Relaxed crystal structures

ZrAl2Ge (P4/mmm), relaxed in r2SCAN:
{"group": "P4/mmm", "cell": {"a": 4.016, "c": 4.298}, "sites": [["Zr", "1a", 0, 0, 0], ["Ge", "1c", 0.5, 0.5, 0], ["Al", "2e", 0, 0.5, 0.5]]}

HoZrAl4 (F-43m), relaxed in r2SCAN:
{"group": "F-43m", "cell": {"a": 7.65}, "sites": [["Ho", "4a", 0, 0, 0], ["Zr", "4c", 0.25, 0.25, 0.25], ["Al", "16e", 0.6248, 0.6248, 0.6248]]}

ZrZn2Ge (P4/mmm), relaxed in r2SCAN:
{"group": "P4/mmm", "cell": {"a": 3.959, "c": 4.185}, "sites": [["Zr", "1a", 0, 0, 0], ["Ge", "1c", 0.5, 0.5, 0], ["Zn", "2e", 0, 0.5, 0.5]]}
